Relaxed surfaces of Ca3YTe4 (Cmmm)

Miller indices refer to the conventional cell with roughly a = 9.0 Å, b = 12.6 Å, c = 4.5 Å. A slab's termination, or an adsorbate's site, needn't be the most stable one. Unless it was free, the lattice is the bulk crystal's, which may come from another functional.

A (001) slab (6 Ca, 8 Te and 2 Y atoms), relaxed in RPBE with the first 8 atoms held:
16
Lattice="7.8465 0 0 -2.5901 7.4067 0 0 0 22.0558" pbc="T T F"
Ca 0 0 9.902
Te 5.203 1.876 9.902
Y 2.628 3.703 9.902
Te 0.053 5.531 9.902
Ca 3.923 0 12.154
Te 1.341 1.89 12.154
Ca -1.295 3.703 12.154
Te 3.915 5.517 12.154
Te 1.345 1.895 7.637
Te 3.911 5.511 7.637
Ca 3.923 0 7.878
Ca -1.295 3.703 7.878
Y 2.628 3.703 14.074
Ca 0 0 14.191
Te 5.142 1.919 14.477
Te 0.114 5.487 14.477

A (001) slab (6 Ca, 8 Te and 2 Y atoms), relaxed in RPBE with the first 8 atoms held:
16
Lattice="7.8465 0 0 -2.5901 7.4067 0 0 0 22.0558" pbc="T T F"
Te 5.142 1.919 6.328
Te 0.114 5.487 6.328
Ca 0 0 6.615
Y 2.628 3.703 6.732
Ca 3.923 0 8.652
Te 1.341 1.89 8.652
Ca -1.295 3.703 8.652
Te 3.915 5.517 8.652
Te 5.206 1.874 10.919
Te 0.05 5.533 10.919
Y 2.628 3.703 11.007
Ca 0 0 11.096
Ca 3.923 0 12.949
Ca -1.295 3.703 12.949
Te 1.356 1.911 13.262
Te 3.9 5.495 13.262

A (001) slab with H added as an adsorbate (6 Ca, 1 H, 8 Te and 2 Y atoms), relaxed in RPBE with the first 8 atoms held:
17
Lattice="7.8465 0 0 -2.5901 7.4067 0 0 0 22.0558" pbc="T T F"
Te 1.345 1.895 6.387
Te 3.911 5.511 6.387
Ca 3.923 0 6.628
Ca -1.295 3.703 6.628
Ca 0 0 8.652
Te 5.203 1.876 8.652
Y 2.628 3.703 8.652
Te 0.053 5.531 8.652
Te 3.94 5.552 10.768
Te 1.332 1.878 11.05
Ca 3.887 0.044 11.183
Ca -1.241 3.684 11.183
Y 2.809 3.958 13.02
Ca 5.046 7.111 13.232
Te 5.146 1.935 13.357
Te 0.128 5.497 13.357
H 3.878 5.464 14.051

A (001) slab with H added as an adsorbate (6 Ca, 1 H, 8 Te and 2 Y atoms), relaxed in RPBE with the first 8 atoms held:
17
Lattice="7.8465 0 0 -2.5901 7.4067 0 0 0 22.0558" pbc="T T F"
Te 5.142 1.919 6.328
Te 0.114 5.487 6.328
Ca 0 0 6.615
Y 2.628 3.703 6.732
Ca 3.923 0 8.652
Te 1.341 1.89 8.652
Ca -1.295 3.703 8.652
Te 3.915 5.517 8.652
Te 0.065 5.522 10.807
Ca 7.794 0.037 11.141
Te 5.186 1.888 11.092
Y 2.667 3.675 11.157
Te 1.322 1.918 13.227
Te 3.881 5.524 13.227
Ca -1.117 4.021 13.266
Ca 1.091 7.133 13.266
H -0.054 5.606 14.272

A (001) slab with Cl added as an adsorbate (6 Ca, 1 Cl, 8 Te and 2 Y atoms), relaxed in RPBE with the first 8 atoms held:
17
Lattice="7.8465 0 0 -2.5901 7.4067 0 0 0 22.0558" pbc="T T F"
Te 1.345 1.895 6.387
Te 3.911 5.511 6.387
Ca 3.923 0 6.628
Ca -1.295 3.703 6.628
Ca 0 0 8.652
Te 5.203 1.876 8.652
Y 2.628 3.703 8.652
Te 0.053 5.531 8.652
Te 3.942 5.555 10.833
Te 1.341 1.889 11.04
Ca 3.881 0.018 11.149
Ca -1.264 3.669 11.149
Y 2.779 3.916 13.054
Ca 5.126 7.223 13.236
Te 5.137 1.9 13.282
Te 0.098 5.477 13.282
Cl 3.882 5.47 14.878

A (001) slab with Cl added as an adsorbate (6 Ca, 1 Cl, 8 Te and 2 Y atoms), relaxed in RPBE with the first 8 atoms held:
17
Lattice="7.8465 0 0 -2.5901 7.4067 0 0 0 22.0558" pbc="T T F"
Te 5.142 1.919 6.328
Te 0.114 5.487 6.328
Ca 0 0 6.615
Y 2.628 3.703 6.732
Ca 3.923 0 8.652
Te 1.341 1.89 8.652
Ca -1.295 3.703 8.652
Te 3.915 5.517 8.652
Te 0.063 5.524 10.861
Ca 7.81 0.026 11.112
Te 5.191 1.885 11.066
Y 2.657 3.683 11.126
Te 1.333 1.911 13.161
Te 3.893 5.517 13.161
Ca -1.164 3.93 13.275
Ca 1.163 7.208 13.275
Cl -0.049 5.603 15.023

A (001) slab with Cl added as an adsorbate (6 Ca, 1 Cl, 8 Te and 2 Y atoms), relaxed in RPBE with the first 8 atoms held:
17
Lattice="7.8465 0 0 -2.5901 7.4067 0 0 0 22.0558" pbc="T T F"
Te 1.345 1.895 6.387
Te 3.911 5.511 6.387
Ca 3.923 0 6.628
Ca -1.295 3.703 6.628
Ca 0 0 8.652
Te 5.203 1.876 8.652
Y 2.628 3.703 8.652
Te 0.053 5.531 8.652
Te 1.345 1.898 10.962
Te 3.908 5.511 10.962
Ca 3.921 0 11.125
Ca -1.296 3.706 11.125
Ca -2.586 7.404 13.08
Te 5.25 1.843 13.234
Y 2.633 3.7 13.175
Te 0.01 5.562 13.234
Cl 2.625 3.706 15.631

A (001) slab (6 Ca, 8 Te and 2 Y atoms), relaxed in RPBE with the first 8 atoms held:
16
Lattice="7.8465 0 0 -2.5901 7.4067 0 0 0 22.0558" pbc="T T F"
Te 1.345 1.895 6.387
Te 3.911 5.511 6.387
Ca 3.923 0 6.628
Ca -1.295 3.703 6.628
Ca 0 0 8.652
Te 5.203 1.876 8.652
Y 2.628 3.703 8.652
Te 0.053 5.531 8.652
Te 1.297 1.827 10.858
Te 3.962 5.583 10.859
Ca 3.928 0.004 11.124
Ca -1.293 3.709 11.124
Y 2.631 3.707 12.738
Ca 0.005 0.007 12.985
Te 5.123 1.944 13.35
Te 0.144 5.478 13.35
